Relaxed structures from a DFT study of an O vacancy near the interface of SiO2 on 4H-SiC(11-20)

They can include metastable forms and reference structures, such as a clean host or a free molecule. Learned potentials proposed many of the starting structures, and made any amorphous part.

A periodic cell (C160H8O113Si212), relaxed in HSE06:
493
Lattice="10.6618 10.0772 0 -10.6618 10.0772 0 0.455 0.5969 26.1351" pbc="T T T"
C -2.55 12.189 0.539
C 8.115 12.196 0.549
C -4.245 9.52 0.616
C 6.425 9.522 0.632
Si -7.855 10.223 0.623
Si 2.8 10.233 0.642
C -7.822 12.151 0.583
C 2.825 12.153 0.606
Si 4.582 5.193 0.741
C -6.113 7.073 0.665
C 4.559 7.081 0.676
C -0.608 7.219 0.749
Si -4.32 7.621 0.672
Si 6.352 7.621 0.683
Si -2.541 10.284 0.726
Si 8.125 10.289 0.739
Si 4.572 15.264 0.742
Si 1.035 2.633 0.768
C 0.94 4.53 0.79
C -4.325 4.595 0.839
Si -0.735 5.351 0.806
C -9.579 9.512 0.759
C 1.078 9.512 0.76
Si 1.023 12.711 0.781
Si -4.323 12.802 0.781
Si 6.338 12.803 0.788
C 0.939 14.605 0.793
C -4.317 14.672 0.835
Si -0.734 15.427 0.804
C -0.612 17.297 0.756
Si 1.177 7.67 0.904
Si 1.174 17.745 0.909
Si -1.638 12.803 2.149
Si 0.133 0.17 2.233
Si -1.634 2.728 2.152
C -3.389 7.107 2.229
C 7.276 7.106 2.239
Si -1.613 7.769 2.241
C -6.985 9.614 2.198
C 3.676 9.616 2.209
C -1.646 9.656 2.239
C 9.023 9.657 2.246
Si -5.21 10.223 2.166
Si 0.127 10.246 2.232
Si 5.452 10.224 2.173
Si -6.957 12.742 2.188
Si 3.7 12.743 2.199
Si -1.611 17.847 2.249
C 0.128 2.054 2.262
C 3.69 4.55 2.252
C -1.63 4.619 2.285
Si -3.408 5.224 2.324
Si 1.917 5.16 2.299
Si -6.94 7.71 2.256
Si 3.723 7.713 2.263
C -5.195 12.111 2.265
C 0.121 12.13 2.272
C 5.465 12.112 2.271
C 3.687 14.626 2.257
C -1.63 14.695 2.283
Si 1.915 15.236 2.301
Si -3.406 15.3 2.325
C 1.988 7.03 2.384
C 1.987 17.106 2.386
C -4.304 9.614 3.729
C 6.36 9.614 3.733
C -7.864 12.134 3.741
C 2.795 12.134 3.749
C -2.527 12.163 3.727
C 8.138 12.164 3.729
Si 1.017 2.678 3.796
C -4.31 4.57 3.824
C 1.021 4.559 3.826
Si -0.746 5.212 3.817
Si 4.582 5.197 3.791
C -6.046 7.097 3.78
C -0.743 7.113 3.79
C 4.617 7.097 3.785
Si -4.28 7.731 3.771
Si 1.039 7.718 3.832
Si 6.383 7.73 3.776
C -9.63 9.607 3.77
C 1.029 9.607 3.77
Si -7.858 10.242 3.75
Si 2.802 10.243 3.757
Si -2.534 10.27 3.765
Si 8.131 10.271 3.769
Si -4.309 12.757 3.789
Si 1.014 12.754 3.802
Si 6.355 12.757 3.791
C -4.31 14.647 3.823
C 1.019 14.636 3.828
Si -0.747 15.288 3.817
Si 4.581 15.275 3.792
C -0.741 17.189 3.794
Si 1.04 17.795 3.834
Si 0.136 0.166 5.312
C 0.131 2.056 5.327
Si -1.642 2.691 5.297
C -1.64 4.578 5.338
C 3.69 4.571 5.323
Si -3.416 5.207 5.342
Si 1.917 5.201 5.344
C -3.405 7.103 5.314
C 7.258 7.102 5.318
Si -6.959 7.722 5.311
Si -1.635 7.732 5.32
Si 3.702 7.721 5.314
C -6.971 9.611 5.293
C -1.647 9.623 5.303
C 3.691 9.61 5.296
C 9.017 9.623 5.306
Si -5.197 10.242 5.286
Si 0.133 10.243 5.311
Si 5.466 10.242 5.288
C -5.198 12.134 5.319
C 0.128 12.133 5.329
C 5.465 12.135 5.319
Si -6.975 12.758 5.294
Si -1.644 12.768 5.296
Si 3.686 12.758 5.296
C 3.69 14.649 5.324
C -1.641 14.655 5.338
Si -3.417 15.283 5.343
Si 1.916 15.278 5.345
Si -1.635 17.809 5.324
C 1.926 7.096 5.354
C 1.926 17.174 5.355
C -6.074 7.099 6.843
C 4.588 7.098 6.845
Si -4.3 7.726 6.845
Si 6.362 7.725 6.848
C -4.31 9.614 6.831
C 1.021 9.614 6.85
C 6.354 9.613 6.832
Si -7.863 10.243 6.836
Si -2.535 10.248 6.841
Si 2.799 10.243 6.836
Si 8.129 10.248 6.842
C -7.866 12.137 6.832
C -2.537 12.141 6.838
C 2.795 12.137 6.833
C 8.127 12.142 6.838
Si 1.019 2.684 6.863
C -4.307 4.574 6.869
C 1.025 4.572 6.875
Si -0.749 5.208 6.865
Si 4.581 5.203 6.858
C -0.745 7.104 6.856
Si 1.031 7.725 6.872
C -9.64 9.614 6.851
Si -4.313 12.761 6.856
Si 1.018 12.761 6.863
Si 6.351 12.762 6.855
C 1.024 14.649 6.875
C -4.307 14.65 6.871
Si -0.75 15.285 6.866
Si 4.581 15.281 6.857
C -0.744 17.181 6.858
Si 1.031 17.802 6.873
C 0.127 2.063 8.404
Si -1.648 2.688 8.383
C -1.64 4.577 8.393
C 3.69 4.571 8.391
Si -3.414 5.207 8.397
Si 1.917 5.205 8.406
C -3.41 7.102 8.38
C 1.922 7.101 8.401
C 7.253 7.101 8.383
Si -6.966 7.723 8.374
Si -1.636 7.728 8.387
Si 3.697 7.722 8.376
C -6.977 9.611 8.374
C -1.649 9.617 8.378
C 3.685 9.611 8.373
C 9.015 9.616 8.379
Si -5.203 10.244 8.374
Si 0.127 10.247 8.387
Si 5.461 10.243 8.372
C -5.204 12.138 8.392
C 0.124 12.14 8.402
C 5.458 12.138 8.388
Si -6.981 12.76 8.374
Si -1.65 12.765 8.384
Si 3.681 12.76 8.371
C 3.69 14.649 8.39
C -1.641 14.653 8.394
Si -3.415 15.283 8.399
Si 1.916 15.282 8.405
C 1.921 17.178 8.401
Si -1.636 17.804 8.389
Si 0.129 20.325 8.389
Si 1.012 2.687 9.949
C -4.302 4.574 9.932
C 1.028 4.575 9.943
Si -0.745 5.208 9.922
Si 4.584 5.201 9.926
C -6.07 7.096 9.896
C -0.739 7.103 9.919
C 4.593 7.095 9.898
Si -4.297 7.726 9.912
Si 1.032 7.728 9.93
Si 6.366 7.724 9.915
C -9.65 9.62 9.929
C -4.318 9.616 9.914
C 1.011 9.619 9.925
C 6.347 9.614 9.909
Si -7.872 10.241 9.913
Si -2.542 10.246 9.913
Si 2.789 10.241 9.908
Si 8.123 10.245 9.913
C -7.876 12.133 9.9
C -2.546 12.14 9.92
C 2.784 12.133 9.895
C 8.119 12.14 9.919
Si -4.321 12.763 9.935
Si 1.01 12.764 9.944
Si 6.343 12.763 9.928
C -4.303 14.651 9.936
C 1.027 14.652 9.941
Si -0.746 15.284 9.923
Si 4.584 15.28 9.924
C -0.739 17.179 9.921
Si 1.031 17.805 9.931
C -3.382 7.103 11.438
C 7.28 7.102 11.446
Si -6.96 7.711 11.423
Si 3.703 7.711 11.423
C -6.987 9.601 11.45
C -1.659 9.621 11.447
C 3.677 9.601 11.441
C 9.007 9.62 11.447
Si 5.441 10.249 11.439
Si -5.223 10.25 11.449
Si -6.997 12.755 11.431
Si 3.665 12.756 11.422
C 0.109 2.079 11.509
Si -1.66 2.69 11.456
C -1.63 4.578 11.452
C 3.693 4.561 11.459
Si -3.406 5.207 11.461
Si 1.927 5.208 11.477
C 1.929 7.102 11.459
Si -1.613 7.734 11.455
Si 0.115 10.257 11.463
C -5.221 12.143 11.477
C 5.441 12.141 11.463
C 0.105 12.155 11.5
Si -1.664 12.767 11.457
C 3.694 14.637 11.456
C -1.631 14.654 11.454
Si -3.407 15.283 11.467
Si 1.927 15.286 11.473
C 1.927 17.179 11.457
Si -1.613 17.81 11.458
Si 0.118 20.334 11.47
C -6.014 7.032 12.889
C 4.649 7.035 12.893
Si -4.282 7.737 12.947
C -7.933 12.11 12.907
C 2.725 12.11 12.893
C -4.286 4.568 13.012
C 1.077 4.622 13.048
Si -0.717 5.231 12.965
Si 4.594 5.158 13
C -0.712 7.113 12.998
Si 1.069 7.744 13.007
Si 6.382 7.739 12.956
C -4.363 9.628 12.98
C 0.993 9.619 12.994
C 6.306 9.626 12.966
Si -7.902 10.23 12.983
Si -2.584 10.226 12.978
Si 2.758 10.232 12.967
Si 8.083 10.225 12.977
C -2.583 12.123 12.988
C 8.082 12.123 12.984
Si -4.337 12.764 13.033
Si 1.01 12.8 13.046
Si 6.328 12.762 13.012
C -4.287 14.65 13.022
C 1.076 14.697 13.043
Si 4.595 15.232 12.999
Si -0.717 15.307 12.968
C -0.714 17.19 13.003
Si 1.069 17.819 13.007
C 0.994 19.695 13.005
Si 1.012 2.723 13.062
Si -1.69 2.73 14.433
Si -6.811 7.681 14.381
Si 3.852 7.69 14.383
Si -7.098 12.674 14.427
Si 3.565 12.668 14.409
Si -1.688 12.809 14.433
C -1.632 4.611 14.472
Si -3.387 5.298 14.495
C -3.409 7.158 14.498
C 2.072 7.215 14.53
C 7.249 7.174 14.522
Si -1.648 7.7 14.52
C -6.955 9.523 14.478
C 3.708 9.532 14.454
C -1.681 9.556 14.456
C 8.983 9.558 14.461
Si 0.028 10.22 14.492
Si 5.435 10.229 14.534
Si 10.694 10.213 14.51
C 5.352 12.115 14.52
C -1.635 14.69 14.475
Si -3.386 15.387 14.503
C 2.072 17.28 14.519
Si -1.648 17.78 14.529
C 0.055 2.036 14.594
C 3.719 4.5 14.58
Si 1.988 5.333 14.594
Si -5.225 10.221 14.568
C -5.311 12.12 14.558
C 0.058 12.117 14.57
C 3.722 14.567 14.582
Si 1.99 15.4 14.588
H -2.171 9.936 15.36
H 8.487 9.94 15.361
H -7.79 12.165 15.627
H 2.889 12.151 15.614
O -5.921 7.263 15.718
O 4.742 7.294 15.728
O 0.956 5.066 15.82
O -0.969 6.924 15.844
O -7.613 9.475 15.784
O -4.474 9.463 15.82
O 0.557 9.475 15.843
O 3.054 9.511 15.76
O 6.183 9.506 15.803
O 5.504 12.746 15.813
O 0.956 15.139 15.813
O -4.249 5.008 15.855
Si -0.651 5.317 15.905
Si 1.792 8.435 15.945
O -5.187 12.775 15.85
O -4.242 15.097 15.864
Si -0.649 15.388 15.907
O -0.974 16.995 15.853
O 0.556 19.524 15.856
O 0.321 2.437 15.982
Si -4.39 7.818 15.96
Si 6.265 7.868 15.986
O -2.192 12.409 15.958
O 8.444 12.421 15.952
O 0.35 12.515 15.951
Si 4.991 14.316 15.974
Si -5.681 14.36 15.978
Si 1.784 18.472 15.953
Si -0.994 2.813 16.933
Si -0.951 12.875 16.922
O -1.066 4.431 17.207
O -1.049 14.49 17.208
O 1.682 17.656 17.332
O 4.336 4.604 17.408
O -3.786 7.483 17.428
O 1.711 7.689 17.363
O 4.355 14.506 17.429
O 6.821 7.63 17.496
O -1.021 2.08 18.335
O -0.91 12.12 18.313
Si 1.683 8.011 18.943
Si -3.59 8.112 18.916
Si 1.703 17.772 18.941
Si 7.042 8.312 18.966
O -2.17 8.887 18.98
O 8.521 8.998 19.019
Si 4.578 14.127 18.975
Si -6.129 14.398 18.976
O 3.154 8.594 19.244
O -4.893 9.042 19.155
O 5.77 9.311 19.206
O -7.409 8.016 19.263
O 0.468 9.024 19.258
O 4.087 12.618 19.272
O -6.574 12.896 19.29
O 6.143 14.224 19.337
O 0.552 18.844 19.328
O -4.58 14.527 19.374
O -7.017 10.434 19.681
O 3.669 5.363 19.833
O 1.449 6.69 19.844
O 1.444 16.405 19.782
Si -1.309 2.101 19.919
Si -6.326 9.017 19.892
Si -1.315 12.228 19.871
O 3.78 15.198 19.857
Si -0.95 9.248 19.989
Si 4.337 9.407 19.991
O -2.824 12.726 20.04
Si -0.85 19.282 20.001
O -3.534 7.06 20.13
O 1.766 2.131 20.237
O 7.074 7.266 20.188
Si 3.458 11.554 20.317
O 1.841 11.809 20.318
Si -7.326 11.872 20.256
O 7.806 12.453 20.251
O 9.832 10.748 20.443
O -1.146 10.762 20.47
Si -3.759 13.891 20.613
O -0.484 3.24 20.701
O -0.336 13.199 20.69
Si 6.907 13.718 20.669
Si 2.516 15.642 20.746
Si 2.441 5.814 20.773
Si 1 3.082 21.29
O -2.919 4.864 21.288
Si 1.121 12.888 21.303
O -2.919 15.085 21.277
O 1.666 4.545 21.377
O -0.961 8.44 21.38
O -6.113 8.624 21.442
O 1.858 14.32 21.374
O -0.964 18.495 21.397
O 4.557 8.738 21.454
Si -3.497 6.338 21.575
Si -3.53 16.539 21.586
O -4.748 13.346 21.749
O -6.888 11.944 21.801
O 5.848 13.328 21.8
O 3.772 11.86 21.88
O 3.016 6.678 22.012
O 3.046 16.588 21.956
O -4.998 6.345 22.183
O 5.623 6.416 22.171
Si -6.274 7.318 22.383
Si 4.392 7.439 22.394
O -2.547 7 22.701
Si -5.598 12.345 22.665
Si 5.049 12.303 22.73
O 1.04 2.392 22.762
Si -1.683 8.357 22.817
O 1.047 12.304 22.822
O -2.596 17.142 22.756
Si -1.67 18.456 22.838
O -4.74 11.039 23.005
O 5.948 11.021 23.039
O -2.687 9.567 23.16
O 8.034 9.624 23.158
O -6.315 7.834 23.911
O 4.399 7.916 23.93
Si -3.461 10.745 23.946
O -0.537 8.283 23.967
Si 7.236 10.76 23.972
O -2.56 12.093 23.964
O 8.12 12.118 23.978
O -6.08 13.043 24.028
O -0.523 18.36 23.982
O -0.601 3.798 24.081
O 4.577 12.999 24.09
O -0.599 13.822 24.053
Si 0.882 3.169 24.167
Si 0.877 13.176 24.17
O 2.251 4.043 24.359
O 2.236 14.072 24.354
O -3.056 4.561 24.466
O -3.046 14.63 24.461
Si -1.989 3.321 24.789
Si -1.993 13.375 24.77
Si 3.665 3.68 25.131
Si 3.643 13.742 25.153
Si -6.714 8.326 25.385
Si 3.965 8.356 25.405
Si -0.357 8.972 25.413
O -4.179 10.475 25.402
O 6.503 10.479 25.418
Si -0.356 19.052 25.426
Si -2.892 5.79 25.536
O -3.214 7.407 25.483
O 7.464 7.406 25.498
O -6.794 9.965 25.488
O 3.88 9.992 25.51
O -1.511 10.102 25.545
Si -2.879 15.862 25.531
O 0.79 2.457 25.624
O 4.33 5.105 25.559
O 0.968 9.946 25.551
O 9.152 10.107 25.554
O 4.309 15.172 25.565
O 0.967 20.027 25.555
O -1.285 5.643 25.714
O 2.48 7.746 25.727
O 0.771 12.522 25.653
O -1.27 15.711 25.701
O 2.461 17.809 25.727
H -4.64 12.966 25.751
H 6.029 12.962 25.757
H 1.919 5.531 26.057
H 1.916 15.6 26.056
